Relaxed structures: amorphous SiO2/HfO2 with an oxide layer of 75% Al and 25% Be

Each slab has the added oxide between SiO2 below and HfO2 above. Learned potentials melted, quenched and relaxed it. DFT then relaxed only its middle, for up to 12 steps.

A slab (Al6Be2Hf24O107Si24), relaxed in r2SCAN:
163
Lattice="10.5 0 0 0 10.5 0 0 0 28" pbc="T T F"
O 3.771 7.743 5.158
O 9.585 5.311 5.262
O 9.933 0.17 5.436
O 9.465 2.635 5.385
O 1.26 6.575 5.435
O 5.697 9.625 5.439
O 1.648 9.165 5.536
O 7.476 1.032 5.799
O 9.752 8.157 5.815
O 6.062 6.858 5.929
Si 2.315 7.725 5.854
Si 5.131 8.196 5.945
Si 10.224 6.617 6
O 4.958 1.707 6.135
Si 9.016 1.282 6.152
Si 9.757 3.975 6.19
Si 0.182 9.459 6.152
Si 6.038 0.501 6.262
O 5.662 4.224 6.504
O 0.708 3.971 6.907
Si 4.71 3.021 7.073
O 3.136 3.356 7.101
Si 5.891 5.716 7.103
O 8.655 4.036 7.378
O 2.402 7.455 7.464
O 4.741 8.423 7.516
O 9.818 6.382 7.571
O 0.458 9.829 7.728
O 6.136 0.165 7.821
O 9.345 1.273 7.773
Si 1.774 3.389 7.972
O 4.539 5.926 7.995
O 7.151 5.95 8.092
Si 8.667 5.42 8.212
Si 3.788 7.325 8.271
O 1.317 1.88 8.403
Si 0.189 0.711 8.562
O 5.104 2.772 8.618
O 1.898 4.518 9.138
Si 6.315 0.002 9.425
O 9.167 5.293 9.738
O 3.2 7 9.773
O 7.301 9.284 9.888
O 6.871 1.448 9.987
O 10.353 0.465 10.06
Si 5.769 2.695 10.104
Si 2.358 5.629 10.204
O 4.908 10.24 10.241
O 6.324 4.07 10.666
O 0.947 6.373 10.843
Si 9.779 6.196 10.913
O 9.076 7.637 10.985
O 4.669 2.146 11.191
Si 7.94 8.77 11.311
Al 9.515 1.022 11.407
O 3.107 4.945 11.409
O 1.177 8.867 11.534
Si 4.434 0.59 11.573
O 9.261 2.704 11.676
O 2.858 0.389 11.847
Be 1.602 7.516 11.909
O 8.533 10.125 12
Be 6.321 4.611 12.068
O 9.539 5.333 12.256
O 6.866 8.063 12.3
Si 1.526 10.14 12.397
O 5.471 5.848 12.621
O 0.2 0.586 12.688
Si 8.982 3.881 12.69
O 5.385 0.147 12.848
Al 3.631 5.673 12.883
O 7.393 4.027 13.084
O 2.525 7.089 13.057
Si 6.13 7.154 13.44
O 1.834 9.692 13.937
Al 9.311 10.41 13.868
O 7.855 1.123 13.959
Si 6.223 0.686 14.145
O 4.858 7.856 14.116
O 9.507 3.566 14.248
O 3.546 4.763 14.311
O 9.16 8.765 14.316
O 5.66 2.223 14.394
O 7.212 6.612 14.541
O 2.711 1.949 14.786
Hf 2.999 8.189 14.832
O 10.107 6.037 15.023
Al 8.845 7.262 15.008
Hf 7.452 3.069 15.051
O 10.374 0.52 15.233
Al 1.731 0.591 15.242
Hf 3.998 3.25 15.379
O 6.263 10.383 15.513
Si 10.017 4.546 15.561
O 5.989 4.224 15.848
O 3.113 9.965 15.855
O 0.708 3.769 16.286
O 8.557 4.407 16.401
O 2.015 7.462 16.354
O 8.073 1.888 16.7
O 8.307 7.198 16.715
Hf 6.694 5.899 16.842
O 5.067 6.943 16.757
O 5.028 1.74 16.95
O 1.489 1.13 17.084
Hf 9.812 0.433 17.16
Al 6.58 0.517 17.23
O 3.363 3.753 17.351
Hf 3.53 0.324 17.583
O 8.053 9.996 17.708
O 10.467 9.189 17.82
O 5.335 9.859 17.941
Hf 1.331 3.012 18.098
Hf 1.499 7.773 18.247
Hf 5.017 3.1 18.445
Hf 8.459 3.232 18.408
O 6.669 4.391 18.367
Hf 4.766 7.987 18.416
Hf 8.651 8.173 18.405
O 2.95 9.209 18.53
O 10.206 4.087 18.626
O 10.048 1.65 18.734
O 6.67 1.732 18.842
O 6.73 7.145 18.784
O 3.223 1.829 18.939
O 3.172 6.737 18.91
O 10.207 6.938 18.892
O 1.421 2.87 20.507
O 4.926 2.869 20.5
O 8.425 2.87 20.503
O 1.426 8.121 20.517
O 4.928 8.122 20.517
O 8.429 8.124 20.518
O 1.425 0.343 20.704
O 4.925 0.342 20.703
O 8.425 0.343 20.711
O 1.427 5.595 20.704
O 4.927 5.595 20.7
O 8.426 5.598 20.705
Hf 3.175 1.459 20.987
Hf 6.675 1.458 20.988
Hf 10.175 1.461 20.992
Hf 3.177 6.712 20.998
Hf 6.676 6.713 20.997
Hf 10.177 6.713 20.999
Hf 1.425 4.123 22.091
Hf 4.925 4.122 22.085
Hf 8.424 4.122 22.089
Hf 1.425 9.377 22.099
Hf 4.925 9.376 22.1
Hf 8.425 9.375 22.103
O 3.175 0.026 22.521
O 6.672 0.023 22.524
O 10.176 0.025 22.525
O 3.176 2.83 22.456
O 6.674 2.828 22.458
O 10.172 2.83 22.464
O 3.177 5.271 22.518
O 6.673 5.269 22.518
O 10.175 5.271 22.519
O 3.175 8.083 22.471
O 6.677 8.08 22.473
O 10.178 8.082 22.474

A slab (Al6Be2Hf24O107Si24), relaxed in r2SCAN:
163
Lattice="10.5 0 0 0 10.5 0 0 0 28" pbc="T T F"
O 0.125 0.099 5.069
O 0.422 7.996 5.127
O 2.744 9.601 5.276
O 8.546 9.056 5.373
O 8.246 1.367 5.494
Si 1.164 9.407 5.535
O 8.871 6.288 5.636
O 7.656 3.997 5.678
Si 9.131 0.048 5.776
Si 9.46 7.758 5.857
O 4.395 0.877 6.226
O 6.388 6.367 6.213
O 4.925 8.612 6.291
Si 7.702 5.45 6.412
Si 7.792 2.586 6.483
Si 3.871 9.848 6.461
O 3.899 6.18 6.933
O 3.931 3.467 7.037
Si 5.206 7.167 6.974
O 6.352 2.299 7.137
O 1.158 9.436 7.146
Si 4.771 2.083 7.269
O 9.299 10.493 7.405
O 9.624 7.905 7.492
O 8.867 2.793 7.694
Si 3.706 4.853 7.869
O 7.91 5.144 8.018
Si 10.282 9.322 7.953
O 3.472 9.816 8.049
O 5.641 7.363 8.539
O 2.251 5.004 8.568
O 4.45 1.598 8.782
Si 8.786 3.986 8.805
O 10.234 4.655 8.962
O 4.824 4.946 9.063
Si 3.64 0.297 9.358
O 10.408 9.268 9.535
Si 1.153 4.649 9.669
Si 5.13 6.4 9.741
O 2.297 0.862 10.079
O 8.234 3.623 10.213
O 1.384 3.23 10.359
O 3.727 6.905 10.407
O 4.393 10.078 10.643
O 1.242 5.815 10.781
O 6.341 6.273 10.809
Si 2.288 2.146 11.131
Si 0.173 9.055 11.106
O 1.636 8.326 11.244
Si 2.343 6.87 11.279
O 3.8 2.646 11.353
O 6.785 2.108 11.565
Si 7.992 3.126 11.714
O 9.564 8.096 11.845
O 10.492 10.437 11.832
Al 5.213 2.169 12.144
Si 4.429 9.733 12.232
Si 6.802 5.922 12.296
O 9.271 2.543 12.44
O 7.49 4.491 12.494
O 5.049 8.299 12.54
O 1.625 1.896 12.582
Al 10.476 1.37 12.729
O 2.82 6.432 12.774
O 5.134 0.57 12.959
O 5.355 5.753 13.147
O 7.637 6.996 13.115
Be 4.3 7.103 13.18
O 3.075 9.689 13.206
Si 8.893 7.989 13.305
O 5.308 3.036 13.743
O 8.369 9.271 14.114
Si 5.23 4.579 14.298
O 10.012 7.298 14.297
Be 2.641 6.119 14.381
O 10.258 0.779 14.464
O 3.626 4.713 14.716
O 3.635 7.439 14.697
Si 3.418 9.045 14.673
Hf 5.541 1.12 14.993
O 7.418 1.286 15.032
Al 8.711 0.147 15.088
Al 1.209 0.547 15.356
O 1.349 5.757 15.388
O 4.667 9.821 15.365
O 6.202 4.972 15.494
O 2.017 9.453 15.483
O 2.057 2.051 15.609
Si 10.335 6.437 15.592
Al 3.301 3.263 15.658
O 4.756 2.483 16.216
O 9.162 5.485 16.151
O 8.624 10.268 16.878
O 0.344 7.322 16.981
O 0.595 0.403 17.083
Hf 7.206 5.675 17.051
O 5.805 7.42 17.135
O 2.943 3.926 17.275
O 8.233 7.5 17.269
O 6.149 0.535 17.37
O 0.481 3.775 17.388
O 2.903 7.302 17.383
O 3.014 0.322 17.545
O 7.727 3.624 17.509
Hf 1.664 5.578 17.589
Hf 1.845 9.075 17.62
Hf 6.954 9.062 17.553
Hf 1.649 2.103 17.762
Al 6.918 2.097 17.925
O 5.548 5.38 18.494
Hf 9.6 0.239 18.666
Hf 9.456 3.833 18.701
Hf 4.454 7.276 18.674
Hf 4.506 0.393 18.803
Hf 4.334 3.873 18.827
Hf 9.556 7.313 18.751
O 0.282 9.044 18.912
O 5.529 2.275 19.001
O 0.255 5.653 18.997
O 5.5 9.1 18.978
O 8.197 1.812 19.134
O 0.155 1.979 19.073
O 8.255 5.605 19.129
O 3.027 5.548 19.231
O 8.203 9.131 19.223
O 3.001 2.163 19.266
O 3.043 9.002 19.254
O 4.149 0.31 20.87
O 9.401 0.311 20.882
O 4.149 3.817 20.875
O 9.4 3.814 20.883
O 4.148 7.31 20.872
O 9.401 7.308 20.882
O 1.622 0.31 21.068
O 6.873 0.311 21.072
O 1.619 3.814 21.063
O 6.874 3.812 21.073
O 1.618 7.307 21.069
O 6.873 7.311 21.075
Hf 2.738 2.063 21.35
Hf 7.991 2.061 21.363
Hf 2.739 5.561 21.355
Hf 7.991 5.563 21.366
Hf 2.736 9.059 21.352
Hf 7.989 9.061 21.364
Hf 0.156 0.309 22.463
Hf 5.399 0.31 22.457
Hf 0.157 3.81 22.464
Hf 5.403 3.811 22.46
Hf 0.154 7.308 22.467
Hf 5.398 7.311 22.461
O 4.106 2.062 22.824
O 9.36 2.061 22.837
O 4.104 5.57 22.834
O 9.358 5.567 22.843
O 4.106 9.062 22.825
O 9.362 9.062 22.836
O 1.303 2.063 22.88
O 6.547 2.061 22.884
O 1.303 5.556 22.886
O 6.546 5.559 22.888
O 1.304 9.058 22.885
O 6.547 9.062 22.888

A slab (Al6Be2Hf24O107Si24), relaxed in r2SCAN:
163
Lattice="10.5 0 0 0 10.5 0 0 0 28" pbc="T T F"
O 7.008 1.477 5.225
O 7.602 4.289 5.258
O 7.91 9.407 5.311
O 3.692 1.853 5.426
O 3.615 4.779 5.526
O 8.846 6.849 5.484
O 2.352 7.379 5.601
O 5.194 10.15 5.63
O 0.074 8.82 5.834
O 2.514 9.981 5.928
Si 6.789 10.482 5.87
Si 7.038 2.917 5.995
Si 9.007 8.393 6.037
Si 7.943 5.652 6.131
Si 3.836 0.393 6.18
Si 3.943 3.288 6.18
Si 2.973 6.073 6.349
Si 1.629 8.667 6.322
O 6.534 6.389 6.443
O 5.534 3.272 6.536
O 1.665 5.462 7.1
O 8.116 2.613 7.161
O 2.869 3.189 7.41
O 4.109 6.675 7.355
O 8.678 5.124 7.495
O 6.96 10.434 7.491
O 8.649 8.45 7.635
O 0.127 3.354 7.714
O 3.984 0.674 7.785
Si 5.672 6.67 7.774
Si 1.584 4.051 7.878
O 1.655 8.47 7.948
Si 9.042 3.619 8.009
Si 7.398 9.168 8.411
O 6.181 8.06 8.47
O 5.913 5.393 8.742
O 1.491 1.402 9.052
Si 3.168 1.095 9.16
Si 1.146 7.885 9.388
O 9.36 2.97 9.535
O 10.201 7.163 9.507
O 1.59 3.849 9.628
O 3.849 2.51 9.686
O 2.254 6.729 9.672
Si 0.427 2.426 9.852
O 7.753 9.739 9.874
O 8.067 5.946 10.025
Si 6.519 5.55 10.256
O 3.447 10.496 10.267
O 1.187 8.971 10.543
Si 3.134 3.605 10.613
O 3.771 5.065 10.704
Si 9.262 6.726 10.774
O 5.771 6.72 10.981
O 6.48 4.165 11.103
Si 2.92 6.434 11.114
O 0.415 1.974 11.373
Be 5.175 7.95 11.435
Si 7.7 9.309 11.44
Al 2.602 9.471 11.38
O 3.616 7.922 11.549
O 8.639 8.02 11.591
O 9.913 5.776 11.852
O 6.101 9.097 11.857
O 2.783 2.993 12.037
O 1.962 6.016 12.279
Al 1.733 1.655 12.481
Be 0.652 5.375 12.562
O 7.934 10.448 12.608
Si 6.809 4.086 12.692
O 2.068 10.439 12.727
O 8.337 3.541 12.918
O 5.744 3.032 13.328
O 4.717 0.449 13.37
O 6.741 5.535 13.384
Al 6.209 9.968 13.474
O 0.507 4.17 13.614
Si 9.439 3.9 14.05
Si 5.274 1.741 14.186
O 1.732 1.851 14.229
O 6.973 8.674 14.421
O 10.274 9.984 14.445
Hf 8.693 0.54 14.538
O 2.237 8.37 14.6
O 6.632 0.934 14.688
O 2.696 5.6 14.805
Hf 7.323 6.761 14.831
O 9.405 2.431 14.875
O 9.073 5.253 14.892
Hf 1.686 10.309 14.858
Hf 2.196 3.66 14.999
O 4.256 2.299 15.337
Si 2.154 7.005 15.414
O 5.743 6.367 15.857
O 0.699 6.804 16.147
O 0.771 3.687 16.39
O 0.755 0.81 16.534
O 3.091 10.37 16.539
O 8.479 0.599 16.602
Al 9.807 5.661 16.636
O 8.418 6.933 16.631
O 3.208 3.921 16.833
O 3.113 7.188 16.799
Hf 9.786 2.221 17.064
O 8.863 4.085 17.104
Al 4.413 2.384 17.191
Hf 4.529 5.553 17.178
O 5.639 3.672 17.378
Al 4.476 9.823 17.528
O 5.394 0.902 17.632
O 6.029 8.976 17.687
Hf 1.774 0.29 18.223
Hf 7.275 0.263 18.206
Hf 1.744 3.896 18.334
O 0.513 5.576 18.255
Hf 1.652 7.278 18.302
Hf 7.334 7.454 18.28
O 0.823 9.047 18.284
Hf 7.319 4.156 18.379
O 5.955 5.915 18.492
O 3.206 2.14 18.597
O 0.557 2.225 18.633
O 8.175 2.148 18.673
O 3.12 5.622 18.805
O 8.351 9.167 18.81
O 3.375 9.332 18.813
O 8.425 5.776 18.904
O 2 0.441 20.432
O 7.25 0.424 20.431
O 2.001 3.935 20.425
O 7.25 3.925 20.426
O 2 7.443 20.429
O 7.25 7.428 20.43
O 4.529 0.432 20.625
O 9.779 0.434 20.628
O 4.529 3.932 20.621
O 9.779 3.932 20.627
O 4.529 7.435 20.623
O 9.777 7.437 20.629
Hf 3.414 2.183 20.91
Hf 8.665 2.181 20.913
Hf 3.417 5.684 20.907
Hf 8.667 5.681 20.912
Hf 3.413 9.184 20.914
Hf 8.663 9.184 20.916
Hf 0.75 0.437 22.019
Hf 5.999 0.427 22.016
Hf 0.755 3.935 22.014
Hf 6.002 3.927 22.011
Hf 0.752 7.438 22.016
Hf 6 7.428 22.014
O 2.047 2.19 22.387
O 4.853 2.18 22.438
O 7.294 2.176 22.384
O 10.104 2.187 22.444
O 2.05 5.687 22.38
O 4.856 5.681 22.435
O 7.299 5.672 22.384
O 10.11 5.686 22.438
O 2.045 9.188 22.389
O 4.852 9.18 22.442
O 7.294 9.173 22.39
O 10.102 9.189 22.445

A slab (Al6Be2Hf24O107Si24), relaxed in r2SCAN:
163
Lattice="10.5 0 0 0 10.5 0 0 0 28" pbc="T T F"
O 9.705 2.914 5.143
O 0.666 5.363 5.061
O 2.442 7.147 5.43
O 4.953 0.424 5.501
O 10.183 0.298 5.57
O 7.594 1.298 5.581
O 0.193 8.203 5.667
O 2.316 9.972 5.667
Si 9.18 1.547 5.919
Si 10.303 4.247 5.876
O 4.221 5.457 5.909
Si 0.956 6.766 5.884
O 5.508 2.968 6.037
O 4.506 8.368 6.129
Si 0.749 9.684 6.133
Si 6.073 1.426 6.183
O 6.653 5.391 6.174
Si 3.874 9.891 6.204
O 9.153 5.271 6.335
Si 3.725 6.947 6.366
Si 5.353 4.503 6.553
O 0.578 3.699 7.197
Si 7.882 5.614 7.18
O 9.308 1.839 7.518
O 0.909 6.389 7.483
O 6.154 0.969 7.749
O 7.91 7.113 7.83
O 0.769 9.697 7.766
O 3.804 10.355 7.768
O 3.369 6.848 7.963
O 5.13 4.514 8.175
Si 10.492 2.656 8.293
O 7.689 4.542 8.401
Si 4.909 0.551 8.718
O 1.204 1.643 8.671
Si 2.011 6.292 8.669
Si 1.023 0.074 9.108
Si 6.317 4.731 9.263
O 4.396 1.939 9.371
O 2.251 4.81 9.396
Si 7.731 7.174 9.446
O 9.857 3.422 9.563
O 6.417 6.257 9.833
O 5.267 10.08 9.945
O 10.136 0.04 9.971
O 1.701 7.143 10.039
O 2.248 10.147 10.024
O 9.049 6.528 10.137
O 7.597 8.623 10.128
O 6.132 3.681 10.461
Si 4.935 2.626 10.723
Si 2.345 4.256 10.921
Si 9.915 3.389 11.191
O 3.651 3.411 11.299
O 1.014 3.573 11.462
Be 2.21 10.331 11.512
Si 5.169 10.392 11.528
Si 10.025 0.432 11.554
O 5.474 1.485 11.738
O 9.418 1.948 11.685
Si 9.232 6.253 11.727
Si 1.702 6.944 11.655
Si 7.727 8.887 11.731
O 9.073 4.635 11.864
O 2.593 5.524 12.029
O 8.868 9.929 12.116
O 0.213 6.657 12.162
O 6.241 9.382 12.201
O 3.714 10.141 12.215
O 0.952 0.267 12.257
O 8.212 7.42 12.438
O 2.318 8.083 12.519
Be 3.328 8.963 13.144
Al 3.196 4.692 13.789
O 2.67 3.126 14.059
O 10.377 2.732 14.281
O 4.91 4.634 14.262
O 7.6 2.792 14.446
O 6.238 7.217 14.39
O 3.832 8.644 14.535
O 7.414 9.7 14.516
O 9.367 6.336 14.788
Hf 8.104 7.876 14.849
Al 1.451 2.294 14.911
O 2.485 5.773 15.002
Si 9.05 2.645 15.168
O 5.277 0.967 15.336
Hf 5.829 2.873 15.326
Al 5.562 5.94 15.305
Hf 5.635 9.486 15.337
O 1.96 0.67 15.365
Al 2.98 7.395 15.472
O 9.214 1.313 16.075
O 9.113 3.943 16.263
O 6.497 4.868 16.302
Al 9.754 5.599 16.263
O 9.367 8.625 16.366
O 4.334 6.643 16.474
O 1.36 3.111 16.643
O 1.825 8.184 16.555
O 6.815 8.197 16.552
O 4.241 3.451 16.824
Al 9.546 10.305 16.805
Hf 2.414 10.177 16.92
O 7.004 2.442 17.013
O 4.327 9.35 17.044
Hf 2.628 4.724 17.101
O 0.713 5.743 17.238
O 0.519 0.275 17.724
Hf 7.669 4.308 17.75
O 8.573 6.135 17.651
O 8.266 10.207 18.056
O 2.832 1.125 18.248
Hf 8.007 8.095 18.168
Hf 4.33 7.775 18.328
Hf 0.909 2.183 18.379
Hf 1.083 7.397 18.399
Hf 4.444 2.285 18.493
O 2.856 6.22 18.49
Hf 7.56 1.41 18.637
O 5.756 0.835 18.788
O 9.457 2.993 18.809
O 2.553 3.53 18.914
O 2.601 8.753 18.936
O 6.19 3.595 19.019
O 6.139 8.324 19.009
O 9.877 8.357 18.969
O 0.883 2.173 20.601
O 4.386 2.171 20.596
O 7.884 2.175 20.596
O 0.891 7.424 20.583
O 4.386 7.422 20.594
O 7.885 7.424 20.587
O 0.891 4.699 20.785
O 4.388 4.698 20.786
O 7.888 4.702 20.784
O 4.39 9.95 20.793
O 0.889 9.954 20.78
O 7.887 9.952 20.787
Hf 2.639 3.583 21.08
Hf 6.138 3.585 21.075
Hf 9.637 3.587 21.081
Hf 2.638 8.836 21.072
Hf 6.139 8.836 21.077
Hf 9.638 8.839 21.066
Hf 0.887 0.918 22.181
Hf 4.389 0.921 22.182
Hf 7.888 0.923 22.18
Hf 0.891 6.176 22.169
Hf 4.389 6.169 22.177
Hf 7.889 6.174 22.172
O 2.633 7.467 22.547
O 6.141 7.465 22.549
O 9.639 7.47 22.537
O 2.638 2.215 22.556
O 6.136 2.216 22.551
O 9.631 2.219 22.558
O 2.64 5.025 22.602
O 6.139 5.023 22.6
O 9.64 5.03 22.599
O 2.634 10.273 22.6
O 6.141 10.273 22.608
O 9.64 10.275 22.597

A slab (Al6Be2Hf24O107Si24), relaxed in r2SCAN:
163
Lattice="10.5 0 0 0 10.5 0 0 0 28" pbc="T T F"
O 6.724 8.22 5.04
O 9.567 7.525 5.061
O 1.742 6.793 5.517
O 4.538 7.1 5.561
Si 8.147 7.855 5.829
Si 0.199 6.823 6.04
Si 5.357 8.448 5.978
O 7.968 3.675 6.21
O 10.166 5.298 6.289
Si 3.17 6.574 6.289
O 4.016 9.436 6.32
O 6.979 1.038 6.502
O 5.403 3.307 6.49
O 3.407 5.007 6.541
O 8.493 9.266 6.611
O 7.877 6.436 6.674
Si 6.842 2.643 6.838
Si 8.683 5.002 6.895
O 6.141 8.973 7.335
Si 7.304 10.127 7.323
O 0.11 7.643 7.441
Si 4.506 4.257 7.457
O 3.148 7.397 7.694
Si 3.329 9.028 7.769
O 1.824 9.548 8.018
O 6.963 2.756 8.448
O 5.345 5.358 8.37
O 3.683 3.305 8.468
O 8.854 4.557 8.469
Si 0.592 8.653 8.605
O 7.638 0.006 8.85
O 9.391 1.949 9.095
O 4.172 9.455 9.085
O 10.077 9.801 9.089
Si 8.367 3.233 9.251
Si 9.041 0.402 9.551
O 0.581 7.632 9.82
Si 5.316 5.754 9.962
Si 3.732 3.224 10.083
O 4.889 7.281 10.055
O 2.228 2.665 10.337
Si 3.986 8.513 10.456
O 4.263 4.695 10.602
O 4.863 2.171 10.68
O 8.432 3.709 10.789
O 6.696 5.913 10.86
O 8.853 0.115 11.145
O 2.66 7.821 11.098
Si 1.071 7.45 11.329
O 4.53 9.391 11.693
O 0.493 6.048 11.835
Si 1.797 2.434 11.885
O 7.253 8.473 11.874
O 6.574 0.664 12.053
O 1.567 0.811 12.131
Si 5.372 1.723 12.125
Si 7.736 10.022 12.148
Si 6.958 6.868 12.173
O 0.427 3.152 12.277
Hf 9.548 4.499 12.251
O 0.572 8.732 12.27
O 3.065 3.172 12.564
O 8.336 6.274 12.869
Si 1.253 9.989 13.004
O 4.214 1.027 13.079
O 5.744 2.941 13.204
Si 4.191 9.882 13.184
O 5.774 6.59 13.26
O 8.41 3.335 13.505
O 2.683 9.511 13.669
O 8.309 10.1 13.667
Si 7.076 2.899 14.23
Al 3.663 2.962 14.18
O 5.335 9.553 14.232
O 0.269 10.441 14.272
O 10.284 5.349 14.45
Al 8.99 6.559 14.517
O 1.924 2.639 14.724
O 3.675 4.66 14.872
O 9.628 8.125 14.942
Si 9.207 9.671 14.966
O 7.038 1.522 15.081
Hf 5.38 5.878 15.063
Al 6.325 10.435 15.343
O 6.715 4.046 15.351
Hf 1.36 4.553 15.388
O 7.488 6.612 15.568
O 4.269 2.191 15.705
Hf 0.812 1.347 15.784
O 4.389 7.291 15.965
O 7.613 9.418 15.958
O 10.469 3.162 16.143
Be 3.928 0.77 16.191
O 9.637 0.107 16.329
O 2.452 0.448 16.466
O 1.783 6.196 16.596
O 5.166 10.485 16.727
Al 7.738 7.885 16.765
Al 2.928 7.541 16.893
O 5.411 4.886 17.181
O 2.146 3.868 17.296
Hf 7.274 3.694 17.356
O 9.027 4.807 17.406
Hf 4.043 3.232 17.477
O 1.748 8.72 17.506
O 9.237 8.031 17.714
Al 10.194 3.155 17.897
O 0.54 1.472 18.035
O 8.625 2.244 18.079
O 5.927 2.372 18.073
O 6.967 7.163 18.236
Be 0.331 8.221 18.175
Hf 9.108 0.265 18.366
Hf 2.089 0.024 18.51
O 3.564 1.594 18.518
O 3.535 6.889 18.479
Hf 1.933 5.472 18.625
Hf 5.392 0.491 18.679
Hf 5.351 6.078 18.785
Hf 8.954 6.207 18.771
O 0.406 6.82 18.94
O 7.277 10.138 18.972
O 0.187 9.649 19.144
O 0.29 4.229 19.179
O 3.813 4.468 19.198
O 7.162 4.72 19.16
O 3.848 9.687 19.182
O 1.998 0.415 20.807
O 5.51 0.416 20.804
O 9.003 0.422 20.804
O 2.006 5.664 20.799
O 5.502 5.667 20.802
O 9.002 5.67 20.799
O 2.004 3.135 20.995
O 5.503 3.137 20.991
O 9.003 3.142 20.999
O 2.001 8.387 20.996
O 5.502 8.389 21.001
O 9.002 8.392 20.995
Hf 0.254 4.254 21.282
Hf 3.753 4.253 21.282
Hf 7.252 4.256 21.282
Hf 0.252 9.507 21.288
Hf 3.752 9.502 21.287
Hf 7.252 9.508 21.289
Hf 2.002 1.668 22.39
Hf 5.504 1.67 22.386
Hf 9.002 1.669 22.39
Hf 2.001 6.915 22.385
Hf 5.501 6.916 22.388
Hf 9.001 6.92 22.384
O 0.25 0.374 22.765
O 3.755 0.373 22.756
O 7.256 0.375 22.764
O 0.254 2.817 22.813
O 3.753 2.815 22.812
O 7.25 2.818 22.811
O 0.254 5.623 22.753
O 3.753 5.621 22.757
O 7.251 5.624 22.756
O 0.25 8.065 22.812
O 3.749 8.063 22.815
O 7.252 8.066 22.814

A slab (Al6Be2Hf24O107Si24), relaxed in r2SCAN:
163
Lattice="10.5 0 0 0 10.5 0 0 0 28" pbc="T T F"
O 8.241 4.316 5.069
O 5.349 4.508 5.202
O 0.232 5.026 5.188
O 10.277 2.437 5.59
O 2.716 5.594 5.602
O 0.695 7.567 5.659
Si 9.689 3.949 5.774
O 0.072 10.287 5.837
Si 6.854 4.629 5.884
O 8.18 1.117 6.031
Si 1.188 6.043 6.006
O 2.595 9.152 6.018
Si 3.985 4.705 6.127
O 5.634 1.477 6.25
Si 0.996 9.025 6.325
Si 9.772 1.103 6.389
O 3.477 3.138 6.366
O 6.851 6.189 6.394
O 5.046 8.304 6.83
Si 7.044 1.832 6.946
O 6.988 3.467 7.035
Si 4.295 1.884 7.063
Si 3.743 9.258 7.167
Si 5.669 6.847 7.333
O 3.729 0.395 7.38
O 9.613 4.097 7.402
O 4.532 5.652 7.378
O 0.929 5.877 7.617
O 0.747 9.041 7.936
O 9.845 1.242 8.04
O 7.288 1.22 8.442
O 4.702 2.615 8.447
Si 10.188 5.199 8.44
O 3.22 8.6 8.56
O 8.946 6.193 8.725
O 6.398 7.083 8.758
Si 8.726 1.424 9.224
Si 1.734 8.794 9.202
Si 7.846 7.072 9.443
O 8.431 8.568 9.68
O 0.355 4.715 9.82
Si 4.245 2.843 10.013
O 1.057 2.261 10.148
O 8.325 2.724 10.145
O 1.222 7.524 10.123
O 3.045 3.994 10.167
O 1.644 10.009 10.193
O 9.199 0.372 10.378
Si 1.446 3.745 10.545
O 3.67 1.53 10.738
O 5.67 3.329 10.686
Al 1.99 1.014 10.9
O 7.681 6.477 10.899
Si 8.959 9.413 10.933
Si 7.142 2.946 11.257
Si 1.051 7.72 11.726
O 10.081 8.617 11.918
O 1.246 3.934 12.187
O 7.685 4.181 12.175
Si 7.265 5.73 12.214
O 7.898 9.484 12.199
O 6.951 1.671 12.26
O 2.369 8.294 12.386
O 1.345 0.896 12.536
O 5.71 5.821 12.495
O 0.66 6.391 12.547
O 4.908 9.78 12.535
Hf 6.407 0.108 13.271
Si 0.657 4.933 13.294
Al 3.644 8.916 13.31
O 8.021 6.697 13.351
Al 8.615 8.405 13.472
Si 1.847 0.979 14.011
O 9.7 4.842 13.952
Al 5.059 5.298 13.955
O 3.564 6.112 13.976
O 3.078 2.069 14.125
Be 9.257 6.237 14.194
O 2.59 10.03 14.357
O 7.279 9.125 14.517
O 1.51 4.884 14.725
O 9.772 7.724 14.679
O 5.026 3.721 14.799
O 4.406 8.408 14.931
O 5.436 1.048 15.03
Si 4.337 2.284 15.049
O 0.802 1.283 15.21
Si 2.575 5.979 15.208
O 6.121 5.837 15.308
O 1.902 7.426 15.646
Hf 6.283 7.838 15.74
Al 2.821 9.023 15.771
O 3.387 5.455 16.547
Hf 10.375 7.963 16.616
O 3.938 2.381 16.669
O 8.069 7.47 16.751
O 1.282 9.559 16.818
O 9.289 9.864 16.796
Hf 5.535 4.583 16.882
Hf 0.121 0.879 17.037
O 9.626 2.82 17.04
O 3.765 9.954 16.972
O 6.44 2.688 17.104
O 10.125 5.986 17.094
Hf 5.473 0.786 17.293
O 6.242 9.323 17.269
Al 10.494 4.331 17.538
O 5.324 6.767 17.476
O 1.601 4.012 18.061
O 7.167 4.782 18.06
O 1.971 7.72 18.337
Be 5.757 8.06 18.342
O 1.717 1.085 18.355
Hf 8.095 2.716 18.414
Hf 3.44 6.423 18.403
Hf 2.963 2.719 18.483
Hf 8.38 6.359 18.451
Hf 8.106 9.578 18.47
Hf 2.642 9.669 18.549
O 7.054 0.861 18.574
O 4.325 4.438 18.785
O 9.666 8.093 18.828
O 4.306 1.03 18.947
O 9.507 0.991 18.896
O 9.472 4.464 19.004
O 4.332 8.239 19.029
O 7.074 7.902 19.132
O 3.154 2.77 20.585
O 8.403 2.764 20.585
O 3.153 6.265 20.584
O 8.402 6.268 20.584
O 3.152 9.764 20.583
O 8.402 9.766 20.586
O 0.433 2.765 20.781
O 5.682 2.765 20.782
O 0.431 6.261 20.781
O 5.681 6.267 20.78
O 0.429 9.764 20.781
O 5.682 9.766 20.781
Hf 4.57 1.015 21.065
Hf 9.818 1.015 21.067
Hf 4.568 4.516 21.068
Hf 9.818 4.513 21.068
Hf 4.568 8.017 21.067
Hf 9.817 8.012 21.067
Hf 1.906 2.764 22.171
Hf 7.155 2.765 22.172
Hf 1.905 6.262 22.171
Hf 7.154 6.266 22.17
Hf 1.904 9.763 22.168
Hf 7.156 9.765 22.172
O 3.202 1.017 22.536
O 8.452 1.018 22.543
O 3.201 4.518 22.543
O 8.449 4.516 22.54
O 3.203 8.015 22.541
O 8.453 8.015 22.543
O 0.76 1.015 22.594
O 6.01 1.015 22.596
O 0.759 4.513 22.597
O 6.008 4.517 22.595
O 0.761 8.013 22.591
O 6.011 8.018 22.594
